Relaxed structures from a DFT study of these cases:
- a 2-atom Pd cluster on bare tetragonal W2N(001), of the β-Mo2N type
- a single Pd adatom on bare tetragonal W2N(001), of the β-Mo2N type
- a 3-atom Pd cluster on bare tetragonal W2N(001), of the β-Mo2N type
- a 4-atom Pd cluster on bare tetragonal W2N(001), of the β-Mo2N type
- a 5-atom Pd cluster on bare tetragonal W2N(001), of the β-Mo2N type
- a 6-atom Pd cluster on bare tetragonal W2N(001), of the β-Mo2N type

They can include metastable forms and reference structures, such as a clean host or a free molecule. Learned potentials proposed many of the starting structures, and made any amorphous part.

A slab (N32Pd5W64, net moment 0.4 μB), relaxed in r2SCAN+rVV10 with the first 48 atoms held:
101
Lattice="12.1025 0 0 0 12.1025 0 0 0 24.8" pbc="T T F"
W 3.026 0 2
W 9.077 0 2
W 0 3.026 2
W 6.051 3.026 2
W 3.026 6.051 2
W 9.077 6.051 2
W 0 9.077 2
W 6.051 9.077 2
N 4.538 1.513 2.143
N 10.59 1.513 2.143
N 1.513 4.538 2.143
N 7.564 4.538 2.143
N 4.538 7.564 2.143
N 10.59 7.564 2.143
N 1.513 10.59 2.143
N 7.564 10.59 2.143
W 0 0 2.286
W 6.051 0 2.286
W 3.026 3.026 2.286
W 9.077 3.026 2.286
W 0 6.051 2.286
W 6.051 6.051 2.286
W 3.026 9.077 2.286
W 9.077 9.077 2.286
W 1.513 1.513 3.96
W 7.564 1.513 3.96
W 4.538 4.538 3.96
W 10.59 4.538 3.96
W 1.513 7.564 3.96
W 7.564 7.564 3.96
W 4.538 10.59 3.96
W 10.59 10.59 3.96
N 3.026 0 4.103
N 9.077 0 4.103
N 0 3.026 4.103
N 6.051 3.026 4.103
N 3.026 6.051 4.103
N 9.077 6.051 4.103
N 0 9.077 4.103
N 6.051 9.077 4.103
W 4.538 1.513 4.246
W 10.59 1.513 4.246
W 1.513 4.538 4.246
W 7.564 4.538 4.246
W 4.538 7.564 4.246
W 10.59 7.564 4.246
W 1.513 10.59 4.246
W 7.564 10.59 4.246
W 9.077 3.025 5.901
N 1.521 1.503 6.082
N 7.578 1.526 6.102
W 3.025 3.025 6.086
N 4.529 4.546 6.083
N 10.575 4.523 6.101
N 1.511 7.562 6.075
N 7.555 7.573 6.082
W 3.027 9.078 6.116
W 9.077 9.077 6.085
N 4.54 10.591 6.075
N 10.597 10.579 6.083
W 0.003 6.054 6.154
W 6.009 6.093 6.155
W 0.042 12.061 6.155
W 6.05 12.1 6.155
W 5.998 2.97 6.296
W 0.052 3.082 6.296
W 3.041 6.069 6.347
W 9.133 6.104 6.295
W 0.018 9.093 6.347
W 6.034 9.063 6.348
W 3.011 12.086 6.348
W 9.023 12.05 6.296
N 9.078 3.029 7.917
W 10.565 1.539 7.986
W 4.578 1.605 8.017
W 1.476 4.449 8.017
W 7.589 4.517 7.982
W 10.5 7.527 8.018
W 4.52 7.584 7.99
W 1.533 10.572 7.99
W 7.658 10.63 8.017
W 7.429 1.378 8.143
W 1.364 1.55 8.105
W 4.69 4.507 8.105
W 10.728 4.678 8.141
W 7.6 7.414 8.104
W 1.526 7.577 8.076
W 4.529 10.579 8.076
W 10.559 10.743 8.105
N 3.027 3.027 8.233
N 9.079 9.078 8.23
N 0.094 6.145 8.382
N 5.998 6.107 8.366
N 3.027 9.079 8.378
N 5.961 12.012 8.382
N 0.057 12.05 8.366
Pd 9.117 0.225 9.86
Pd 11.873 2.989 9.858
Pd 6.282 3.068 9.858
Pd 9.038 5.818 9.859
Pd 9.077 3.017 10.158

A slab (N32Pd5W64), relaxed in RPBE with the first 48 atoms held:
101
Lattice="12.1025 0 0 0 12.1025 0 0 0 24.8" pbc="T T F"
W 3.026 0 2
W 9.077 0 2
W 0 3.026 2
W 6.051 3.026 2
W 3.026 6.051 2
W 9.077 6.051 2
W 0 9.077 2
W 6.051 9.077 2
N 4.538 1.513 2.143
N 10.59 1.513 2.143
N 1.513 4.538 2.143
N 7.564 4.538 2.143
N 4.538 7.564 2.143
N 10.59 7.564 2.143
N 1.513 10.59 2.143
N 7.564 10.59 2.143
W 0 0 2.286
W 6.051 0 2.286
W 3.026 3.026 2.286
W 9.077 3.026 2.286
W 0 6.051 2.286
W 6.051 6.051 2.286
W 3.026 9.077 2.286
W 9.077 9.077 2.286
W 1.513 1.513 3.96
W 7.564 1.513 3.96
W 4.538 4.538 3.96
W 10.59 4.538 3.96
W 1.513 7.564 3.96
W 7.564 7.564 3.96
W 4.538 10.59 3.96
W 10.59 10.59 3.96
N 3.026 0 4.103
N 9.077 0 4.103
N 0 3.026 4.103
N 6.051 3.026 4.103
N 3.026 6.051 4.103
N 9.077 6.051 4.103
N 0 9.077 4.103
N 6.051 9.077 4.103
W 4.538 1.513 4.246
W 10.59 1.513 4.246
W 1.513 4.538 4.246
W 7.564 4.538 4.246
W 4.538 7.564 4.246
W 10.59 7.564 4.246
W 1.513 10.59 4.246
W 7.564 10.59 4.246
W 9.077 3.026 5.982
N 1.52 1.503 6.133
N 4.532 4.548 6.133
N 1.51 7.561 6.131
N 7.554 7.571 6.133
N 4.542 10.593 6.131
N 10.599 10.583 6.132
W 6.056 0.004 6.229
N 7.575 1.524 6.158
W 3.026 3.026 6.19
N 10.579 4.528 6.157
W 12.099 6.047 6.229
W 6.029 6.073 6.219
W 3.026 9.077 6.19
W 9.077 9.077 6.19
W 0.022 12.081 6.219
W 6.014 2.993 6.363
W 0.038 3.059 6.363
W 3.042 6.072 6.41
W 9.11 6.089 6.363
W 0.021 9.094 6.41
W 6.031 9.06 6.41
W 3.009 12.082 6.41
W 9.044 12.065 6.363
N 9.078 3.026 8.032
W 10.568 1.535 8.121
W 4.581 1.579 8.117
W 1.47 4.472 8.117
W 7.586 4.517 8.121
W 10.523 7.522 8.117
W 4.528 7.575 8.092
W 1.523 10.579 8.092
W 7.631 10.632 8.117
W 7.462 1.41 8.243
W 1.406 1.56 8.193
W 4.645 4.492 8.193
W 10.694 4.642 8.241
W 7.612 7.458 8.193
W 1.53 7.582 8.165
W 4.522 10.573 8.165
W 10.543 10.696 8.193
N 3.026 3.026 8.394
N 9.077 9.077 8.394
N 0.079 6.13 8.496
N 6.002 6.1 8.465
N 3.026 9.077 8.519
N 5.974 12.025 8.496
N 0.049 12.054 8.465
Pd 9.094 0.157 10.029
Pd 6.209 3.043 10.029
Pd 11.941 3.009 10.029
Pd 9.06 5.889 10.029
Pd 9.073 3.021 10.352

A slab (N32Pd5W64), relaxed in r2SCAN+rVV10 with the first 48 atoms held:
101
Lattice="12.1025 0 0 0 12.1025 0 0 0 24.8" pbc="T T F"
W 3.026 0 2
W 9.077 0 2
W 0 3.026 2
W 6.051 3.026 2
W 3.026 6.051 2
W 9.077 6.051 2
W 0 9.077 2
W 6.051 9.077 2
N 4.538 1.513 2.143
N 10.59 1.513 2.143
N 1.513 4.538 2.143
N 7.564 4.538 2.143
N 4.538 7.564 2.143
N 10.59 7.564 2.143
N 1.513 10.59 2.143
N 7.564 10.59 2.143
W 0 0 2.286
W 6.051 0 2.286
W 3.026 3.026 2.286
W 9.077 3.026 2.286
W 0 6.051 2.286
W 6.051 6.051 2.286
W 3.026 9.077 2.286
W 9.077 9.077 2.286
W 1.513 1.513 3.96
W 7.564 1.513 3.96
W 4.538 4.538 3.96
W 10.59 4.538 3.96
W 1.513 7.564 3.96
W 7.564 7.564 3.96
W 4.538 10.59 3.96
W 10.59 10.59 3.96
N 3.026 0 4.103
N 9.077 0 4.103
N 0 3.026 4.103
N 6.051 3.026 4.103
N 3.026 6.051 4.103
N 9.077 6.051 4.103
N 0 9.077 4.103
N 6.051 9.077 4.103
W 4.538 1.513 4.246
W 10.59 1.513 4.246
W 1.513 4.538 4.246
W 7.564 4.538 4.246
W 4.538 7.564 4.246
W 10.59 7.564 4.246
W 1.513 10.59 4.246
W 7.564 10.59 4.246
W 12.092 0.011 5.953
W 3.036 9.066 5.951
N 1.49 1.506 6.099
N 7.549 1.511 6.08
W 9.06 3.043 6.129
N 4.537 4.523 6.08
N 10.592 4.554 6.08
W 6.068 6.035 6.129
N 1.536 7.572 6.098
N 7.58 7.567 6.08
N 4.531 10.567 6.099
N 10.597 10.613 6.098
W 3.018 3.006 6.161
W 0.008 6.072 6.162
W 9.098 9.085 6.162
W 6.032 12.095 6.161
W 3.058 0.032 6.309
W 9.078 0.016 6.341
W 12.087 3.025 6.342
W 6.087 3.062 6.341
W 9.041 6.016 6.341
W 3.041 6.052 6.341
W 12.072 9.046 6.309
W 6.051 9.061 6.342
N 12.038 0.058 8.008
W 4.511 1.486 8.016
W 10.601 1.502 7.967
W 1.513 4.539 7.962
W 7.564 4.538 7.999
W 4.526 7.577 7.967
W 10.618 7.593 8.017
N 3.081 9.015 8.005
W 7.565 10.59 7.962
W 1.651 1.535 8.133
W 7.588 1.52 8.079
W 10.58 4.512 8.08
W 4.546 4.563 8.08
W 1.373 7.537 8.131
W 7.538 7.554 8.08
W 10.564 10.45 8.131
W 1.516 10.59 8.082
W 4.563 10.728 8.133
N 6.12 0.04 8.39
N 9.056 3.044 8.369
N 3.065 3.094 8.39
N 6.069 6.031 8.369
N 12.059 5.98 8.392
N 9.006 9.034 8.391
Pd 0.045 9.12 9.886
Pd 2.996 12.07 9.887
Pd 2.862 9.264 10.078
Pd 0.191 11.935 10.077
Pd 1.519 10.593 11.775

A slab (N32Pd5W64), relaxed in RPBE with the first 48 atoms held:
101
Lattice="12.1025 0 0 0 12.1025 0 0 0 24.8" pbc="T T F"
W 3.026 0 2
W 9.077 0 2
W 0 3.026 2
W 6.051 3.026 2
W 3.026 6.051 2
W 9.077 6.051 2
W 0 9.077 2
W 6.051 9.077 2
N 4.538 1.513 2.143
N 10.59 1.513 2.143
N 1.513 4.538 2.143
N 7.564 4.538 2.143
N 4.538 7.564 2.143
N 10.59 7.564 2.143
N 1.513 10.59 2.143
N 7.564 10.59 2.143
W 0 0 2.286
W 6.051 0 2.286
W 3.026 3.026 2.286
W 9.077 3.026 2.286
W 0 6.051 2.286
W 6.051 6.051 2.286
W 3.026 9.077 2.286
W 9.077 9.077 2.286
W 1.513 1.513 3.96
W 7.564 1.513 3.96
W 4.538 4.538 3.96
W 10.59 4.538 3.96
W 1.513 7.564 3.96
W 7.564 7.564 3.96
W 4.538 10.59 3.96
W 10.59 10.59 3.96
N 3.026 0 4.103
N 9.077 0 4.103
N 0 3.026 4.103
N 6.051 3.026 4.103
N 3.026 6.051 4.103
N 9.077 6.051 4.103
N 0 9.077 4.103
N 6.051 9.077 4.103
W 4.538 1.513 4.246
W 10.59 1.513 4.246
W 1.513 4.538 4.246
W 7.564 4.538 4.246
W 4.538 7.564 4.246
W 10.59 7.564 4.246
W 1.513 10.59 4.246
W 7.564 10.59 4.246
W 12.093 0.01 6.03
W 3.035 9.068 6.03
N 1.496 1.51 6.149
N 7.552 1.51 6.139
N 4.536 4.526 6.139
N 10.592 4.551 6.139
N 1.529 7.567 6.148
N 7.577 7.566 6.139
N 4.535 10.573 6.148
N 10.593 10.606 6.148
W 3.016 3.005 6.238
W 9.065 3.037 6.202
W 6.063 6.039 6.202
W 0.01 6.072 6.238
W 9.097 9.087 6.238
W 6.031 12.093 6.238
W 3.052 0.026 6.377
W 9.077 0.013 6.412
W 12.09 3.026 6.413
W 6.083 3.057 6.407
W 9.045 6.02 6.407
W 3.038 6.051 6.412
W 6.051 9.064 6.412
W 12.077 9.051 6.377
N 12.051 0.051 8.128
W 4.511 1.486 8.127
W 10.6 1.503 8.083
W 1.513 4.538 8.076
W 7.564 4.538 8.104
W 4.529 7.574 8.083
W 10.617 7.591 8.127
N 3.076 9.025 8.128
W 7.564 10.59 8.076
W 1.634 1.517 8.225
W 7.585 1.523 8.172
W 10.58 4.518 8.172
W 4.549 4.56 8.172
W 1.392 7.56 8.225
W 7.543 7.554 8.172
W 10.586 10.469 8.225
W 4.543 10.71 8.225
W 1.513 10.59 8.259
N 6.111 0.031 8.51
N 9.06 3.043 8.502
N 3.057 3.086 8.51
N 6.069 6.034 8.502
N 12.071 5.991 8.51
N 9.017 9.046 8.51
Pd 0.024 9.101 10.064
Pd 3.003 12.081 10.064
Pd 2.9 9.209 10.274
Pd 0.131 11.977 10.274
Pd 1.512 10.589 12.011

A slab (N32Pd6W64), relaxed in PBEsol with the first 48 atoms held:
102
Lattice="12.1025 0 0 0 12.1025 0 0 0 24.8" pbc="T T F"
W 3.026 0 2
W 9.077 0 2
W 0 3.026 2
W 6.051 3.026 2
W 3.026 6.051 2
W 9.077 6.051 2
W 0 9.077 2
W 6.051 9.077 2
N 4.538 1.513 2.143
N 10.59 1.513 2.143
N 1.513 4.538 2.143
N 7.564 4.538 2.143
N 4.538 7.564 2.143
N 10.59 7.564 2.143
N 1.513 10.59 2.143
N 7.564 10.59 2.143
W 0 0 2.286
W 6.051 0 2.286
W 3.026 3.026 2.286
W 9.077 3.026 2.286
W 0 6.051 2.286
W 6.051 6.051 2.286
W 3.026 9.077 2.286
W 9.077 9.077 2.286
W 1.513 1.513 3.96
W 7.564 1.513 3.96
W 4.538 4.538 3.96
W 10.59 4.538 3.96
W 1.513 7.564 3.96
W 7.564 7.564 3.96
W 4.538 10.59 3.96
W 10.59 10.59 3.96
N 3.026 0 4.103
N 9.077 0 4.103
N 0 3.026 4.103
N 6.051 3.026 4.103
N 3.026 6.051 4.103
N 9.077 6.051 4.103
N 0 9.077 4.103
N 6.051 9.077 4.103
W 4.538 1.513 4.246
W 10.59 1.513 4.246
W 1.513 4.538 4.246
W 7.564 4.538 4.246
W 4.538 7.564 4.246
W 10.59 7.564 4.246
W 1.513 10.59 4.246
W 7.564 10.59 4.246
W 9.073 3.029 5.933
N 1.524 1.503 6.071
N 7.573 1.526 6.087
W 3.034 3.035 6.119
N 4.532 4.548 6.07
N 10.576 4.529 6.088
W 0.004 6.043 6.139
W 6.026 6.077 6.098
N 1.514 7.558 6.067
N 7.555 7.571 6.07
W 3.03 9.072 6.116
W 9.067 9.069 6.118
N 4.544 10.589 6.067
N 10.599 10.578 6.071
W 0.036 12.067 6.129
W 6.06 12.099 6.14
W 6.03 3 6.291
W 0.051 3.065 6.272
W 3.046 6.074 6.328
W 9.102 6.072 6.291
W 0.032 9.108 6.314
W 6.029 9.057 6.328
W 2.995 12.071 6.314
W 9.038 12.051 6.271
W 4.54 1.537 7.997
W 10.582 1.52 7.962
N 9.097 3.001 7.954
W 1.478 4.475 8.002
W 4.524 7.578 7.981
W 10.565 7.563 7.996
W 1.517 10.585 7.982
W 7.628 10.624 8.002
W 7.473 1.358 8.122
W 1.411 1.577 8.087
W 4.647 4.472 8.097
W 7.554 4.548 8.114
W 10.745 4.63 8.123
W 7.63 7.455 8.097
W 1.525 7.586 8.057
W 4.517 10.577 8.058
W 10.526 10.694 8.087
N 5.978 6.124 8.245
N 3.025 3.025 8.274
N 0.087 6.125 8.339
N 9.078 9.078 8.272
N 5.978 12.015 8.339
N 0.049 12.055 8.302
N 3.017 9.085 8.35
Pd 9.152 0.288 9.835
Pd 6.058 2.85 9.776
Pd 11.817 2.95 9.833
Pd 9.252 6.049 9.776
Pd 8.902 3.213 10.107
Pd 6.988 5.115 10.586

A slab (N32Pd6W64), relaxed in PBEsol with the first 48 atoms held:
102
Lattice="12.1025 0 0 0 12.1025 0 0 0 24.8" pbc="T T F"
W 3.026 0 2
W 9.077 0 2
W 0 3.026 2
W 6.051 3.026 2
W 3.026 6.051 2
W 9.077 6.051 2
W 0 9.077 2
W 6.051 9.077 2
N 4.538 1.513 2.143
N 10.59 1.513 2.143
N 1.513 4.538 2.143
N 7.564 4.538 2.143
N 4.538 7.564 2.143
N 10.59 7.564 2.143
N 1.513 10.59 2.143
N 7.564 10.59 2.143
W 0 0 2.286
W 6.051 0 2.286
W 3.026 3.026 2.286
W 9.077 3.026 2.286
W 0 6.051 2.286
W 6.051 6.051 2.286
W 3.026 9.077 2.286
W 9.077 9.077 2.286
W 1.513 1.513 3.96
W 7.564 1.513 3.96
W 4.538 4.538 3.96
W 10.59 4.538 3.96
W 1.513 7.564 3.96
W 7.564 7.564 3.96
W 4.538 10.59 3.96
W 10.59 10.59 3.96
N 3.026 0 4.103
N 9.077 0 4.103
N 0 3.026 4.103
N 6.051 3.026 4.103
N 3.026 6.051 4.103
N 9.077 6.051 4.103
N 0 9.077 4.103
N 6.051 9.077 4.103
W 4.538 1.513 4.246
W 10.59 1.513 4.246
W 1.513 4.538 4.246
W 7.564 4.538 4.246
W 4.538 7.564 4.246
W 10.59 7.564 4.246
W 1.513 10.59 4.246
W 7.564 10.59 4.246
W 9.083 3.031 5.917
W 6.051 -0.001 6.143
N 1.519 1.508 6.062
N 7.575 1.524 6.082
W 3.021 3.03 6.115
N 10.579 4.528 6.106
N 4.531 4.551 6.074
W 0.001 6.052 6.142
W 6.02 6.091 6.13
N 1.513 7.565 6.062
N 7.559 7.57 6.062
W 3.024 9.076 6.109
W 9.081 9.072 6.114
N 4.541 10.592 6.064
N 10.602 10.582 6.074
W 0.04 12.072 6.13
W 6.009 2.985 6.27
W 0.038 3.076 6.309
W 3.039 6.062 6.324
W 9.127 6.09 6.308
W 0.011 9.09 6.324
W 6.025 9.065 6.315
W 3.014 12.076 6.316
W 9.037 12.061 6.27
N 9.041 2.991 7.934
W 10.558 1.506 7.979
W 4.585 1.578 8.006
W 1.476 4.466 8.025
W 7.557 4.508 7.978
W 10.517 7.527 8.025
W 4.526 7.574 7.973
W 1.522 10.577 7.973
W 7.629 10.636 8.006
W 7.461 1.41 8.118
W 1.454 1.526 8.084
W 4.656 4.48 8.086
W 7.578 7.505 8.084
W 1.534 7.585 8.055
W 4.521 10.572 8.055
W 10.532 10.708 8.086
W 10.727 4.676 8.232
N 3.032 3.025 8.265
N 0.093 6.145 8.33
N 5.996 6.104 8.307
N 9.077 9.084 8.265
N 0.053 12.048 8.307
N 5.973 12.025 8.342
N 3.027 9.079 8.354
Pd 9.1 0.248 9.833
Pd 12.021 2.854 9.77
Pd 6.302 3.049 9.833
Pd 8.904 5.967 9.771
Pd 9.193 3.137 10.105
Pd 11.021 4.97 10.834

A slab (N32Pd6W64), relaxed in PBEsol with the first 48 atoms held:
102
Lattice="12.1025 0 0 0 12.1025 0 0 0 24.8" pbc="T T F"
W 3.026 0 2
W 9.077 0 2
W 0 3.026 2
W 6.051 3.026 2
W 3.026 6.051 2
W 9.077 6.051 2
W 0 9.077 2
W 6.051 9.077 2
N 4.538 1.513 2.143
N 10.59 1.513 2.143
N 1.513 4.538 2.143
N 7.564 4.538 2.143
N 4.538 7.564 2.143
N 10.59 7.564 2.143
N 1.513 10.59 2.143
N 7.564 10.59 2.143
W 0 0 2.286
W 6.051 0 2.286
W 3.026 3.026 2.286
W 9.077 3.026 2.286
W 0 6.051 2.286
W 6.051 6.051 2.286
W 3.026 9.077 2.286
W 9.077 9.077 2.286
W 1.513 1.513 3.96
W 7.564 1.513 3.96
W 4.538 4.538 3.96
W 10.59 4.538 3.96
W 1.513 7.564 3.96
W 7.564 7.564 3.96
W 4.538 10.59 3.96
W 10.59 10.59 3.96
N 3.026 0 4.103
N 9.077 0 4.103
N 0 3.026 4.103
N 6.051 3.026 4.103
N 3.026 6.051 4.103
N 9.077 6.051 4.103
N 0 9.077 4.103
N 6.051 9.077 4.103
W 4.538 1.513 4.246
W 10.59 1.513 4.246
W 1.513 4.538 4.246
W 7.564 4.538 4.246
W 4.538 7.564 4.246
W 10.59 7.564 4.246
W 1.513 10.59 4.246
W 7.564 10.59 4.246
W 6.028 6.025 5.912
W 9.088 9.094 5.894
W 6.03 0.004 6.139
N 1.512 1.515 6.074
N 7.556 1.519 6.064
W 9.093 3.027 6.137
N 4.545 4.54 6.074
N 10.599 4.526 6.08
W 0.014 6.026 6.13
N 1.514 7.561 6.073
N 7.561 7.56 6.139
W 3.027 9.089 6.13
N 4.529 10.6 6.083
N 10.57 10.592 6.088
W 3.044 3.035 6.151
W 12.094 12.099 6.15
W 3.035 0.021 6.327
W 9.096 0.04 6.313
W 0.007 3.023 6.332
W 6.024 2.993 6.324
W 3 6.023 6.321
W 9.046 6.033 6.281
W 0.04 9.121 6.29
W 6.059 9.071 6.297
N 6.028 6.027 7.946
N 9.107 9.107 7.915
W 4.535 1.495 7.986
W 10.579 1.511 7.979
W 1.507 4.541 7.98
W 7.574 4.598 7.979
W 4.591 7.571 7.974
W 10.558 7.558 7.978
W 1.492 10.544 8.014
W 7.568 10.532 7.966
W 1.527 1.518 8.067
W 7.568 1.514 8.056
W 4.478 4.496 8.099
W 10.512 4.61 8.101
W 1.466 7.621 8.086
W 4.612 10.541 8.106
W 10.703 10.64 8.125
W 7.589 7.574 8.24
N 6.051 0.033 8.32
N 9.086 3.001 8.318
N 0.039 6.017 8.291
N 3.03 9.084 8.287
N 0.041 0.064 8.371
N 3.012 3.001 8.391
Pd 9.046 6.111 9.84
Pd 6.142 9.047 9.835
Pd 11.929 9.026 9.795
Pd 6.17 6.179 10.068
Pd 9.082 8.983 10.081
Pd 7.602 7.59 11.612

A slab (N32Pd6W64), relaxed in PBEsol with the first 48 atoms held:
102
Lattice="12.1025 0 0 0 12.1025 0 0 0 24.8" pbc="T T F"
W 3.026 0 2
W 9.077 0 2
W 0 3.026 2
W 6.051 3.026 2
W 3.026 6.051 2
W 9.077 6.051 2
W 0 9.077 2
W 6.051 9.077 2
N 4.538 1.513 2.143
N 10.59 1.513 2.143
N 1.513 4.538 2.143
N 7.564 4.538 2.143
N 4.538 7.564 2.143
N 10.59 7.564 2.143
N 1.513 10.59 2.143
N 7.564 10.59 2.143
W 0 0 2.286
W 6.051 0 2.286
W 3.026 3.026 2.286
W 9.077 3.026 2.286
W 0 6.051 2.286
W 6.051 6.051 2.286
W 3.026 9.077 2.286
W 9.077 9.077 2.286
W 1.513 1.513 3.96
W 7.564 1.513 3.96
W 4.538 4.538 3.96
W 10.59 4.538 3.96
W 1.513 7.564 3.96
W 7.564 7.564 3.96
W 4.538 10.59 3.96
W 10.59 10.59 3.96
N 3.026 0 4.103
N 9.077 0 4.103
N 0 3.026 4.103
N 6.051 3.026 4.103
N 3.026 6.051 4.103
N 9.077 6.051 4.103
N 0 9.077 4.103
N 6.051 9.077 4.103
W 4.538 1.513 4.246
W 10.59 1.513 4.246
W 1.513 4.538 4.246
W 7.564 4.538 4.246
W 4.538 7.564 4.246
W 10.59 7.564 4.246
W 1.513 10.59 4.246
W 7.564 10.59 4.246
W 9.062 3.024 5.911
W 0.01 12.094 6.025
N 1.516 1.491 6.095
N 7.564 1.527 6.083
N 4.526 4.537 6.065
N 10.578 4.521 6.093
W 0.003 6.047 6.143
W 6.034 6.074 6.109
N 1.516 7.554 6.07
N 7.559 7.573 6.077
W 3.047 9.063 6.12
W 9.084 9.086 6.149
N 4.546 10.59 6.069
N 10.605 10.591 6.089
W 6.059 0.011 6.152
W 3.013 3.013 6.155
W 0.029 3.047 6.287
W 6.013 2.997 6.307
W 3.06 6.073 6.319
W 9.087 6.066 6.29
W 6.029 9.049 6.319
W 0.022 9.084 6.32
W 3.034 12.093 6.328
W 9.044 12.075 6.292
N 9.065 3.051 7.938
W 4.53 1.512 7.975
W 1.462 4.488 8.015
W 7.593 4.537 7.973
W 4.557 7.549 7.984
W 10.546 7.53 8.002
W 1.547 10.545 7.956
W 7.608 10.617 8.02
W 7.531 1.405 8.119
W 1.504 1.642 8.121
W 10.536 1.568 8.055
W 4.577 4.521 8.057
W 10.714 4.664 8.127
W 7.628 7.496 8.094
W 1.543 7.586 8.06
W 4.547 10.571 8.061
W 10.48 10.622 8.113
N 0.138 11.97 8.08
N 0.084 6.137 8.346
N 6.033 6.062 8.301
N 9.058 9.056 8.331
N 3.08 3.056 8.363
N 3.084 9.041 8.357
N 5.994 12.076 8.361
Pd 11.987 3.038 9.847
Pd 9.05 5.851 9.807
Pd 9.08 0.127 9.86
Pd 11.844 0.286 10.036
Pd 9.122 3 10.049
Pd 10.504 1.625 11.703

A slab (N32Pd6W64, net moment 0.4 μB), relaxed in r2SCAN+rVV10 with the first 48 atoms held:
102
Lattice="12.1025 0 0 0 12.1025 0 0 0 24.8" pbc="T T F"
W 3.026 0 2
W 9.077 0 2
W 0 3.026 2
W 6.051 3.026 2
W 3.026 6.051 2
W 9.077 6.051 2
W 0 9.077 2
W 6.051 9.077 2
N 4.538 1.513 2.143
N 10.59 1.513 2.143
N 1.513 4.538 2.143
N 7.564 4.538 2.143
N 4.538 7.564 2.143
N 10.59 7.564 2.143
N 1.513 10.59 2.143
N 7.564 10.59 2.143
W 0 0 2.286
W 6.051 0 2.286
W 3.026 3.026 2.286
W 9.077 3.026 2.286
W 0 6.051 2.286
W 6.051 6.051 2.286
W 3.026 9.077 2.286
W 9.077 9.077 2.286
W 1.513 1.513 3.96
W 7.564 1.513 3.96
W 4.538 4.538 3.96
W 10.59 4.538 3.96
W 1.513 7.564 3.96
W 7.564 7.564 3.96
W 4.538 10.59 3.96
W 10.59 10.59 3.96
N 3.026 0 4.103
N 9.077 0 4.103
N 0 3.026 4.103
N 6.051 3.026 4.103
N 3.026 6.051 4.103
N 9.077 6.051 4.103
N 0 9.077 4.103
N 6.051 9.077 4.103
W 4.538 1.513 4.246
W 10.59 1.513 4.246
W 1.513 4.538 4.246
W 7.564 4.538 4.246
W 4.538 7.564 4.246
W 10.59 7.564 4.246
W 1.513 10.59 4.246
W 7.564 10.59 4.246
W 9.07 3.031 5.906
N 1.524 1.504 6.078
N 7.58 1.533 6.097
W 3.038 3.035 6.091
N 4.529 4.546 6.075
N 10.568 4.522 6.097
W 0.003 6.041 6.146
W 6.022 6.082 6.113
N 1.51 7.555 6.075
N 7.556 7.574 6.075
W 3.03 9.074 6.117
W 9.068 9.065 6.088
N 4.547 10.591 6.075
N 10.597 10.577 6.078
W 0.041 12.062 6.146
W 6.062 12.101 6.147
W 6.031 2.999 6.311
W 0.059 3.077 6.287
W 9.106 6.073 6.31
W 0.035 9.111 6.331
W 9.027 12.044 6.288
W 2.993 12.069 6.332
W 3.051 6.08 6.351
W 6.024 9.052 6.352
N 9.098 3.01 7.93
W 10.569 1.538 7.953
W 4.53 1.555 7.997
W 1.489 4.463 8.001
W 4.517 7.588 7.991
W 10.55 7.576 7.997
W 1.521 10.584 7.991
W 7.644 10.617 8.001
W 7.442 1.329 8.135
W 1.378 1.567 8.1
W 4.695 4.489 8.112
W 7.59 4.517 8.132
W 10.776 4.662 8.134
W 7.615 7.404 8.112
W 1.524 7.592 8.071
W 4.513 10.581 8.072
W 10.54 10.729 8.1
N 3.027 3.027 8.247
N 9.078 9.077 8.242
N 5.971 6.13 8.289
N 0.05 12.057 8.345
N 0.108 6.146 8.372
N 3.017 9.089 8.38
N 5.958 11.997 8.373
Pd 6.048 2.835 9.819
Pd 9.278 6.059 9.822
Pd 9.159 0.336 9.869
Pd 11.77 2.948 9.869
Pd 8.862 3.241 10.19
Pd 6.959 5.152 10.583
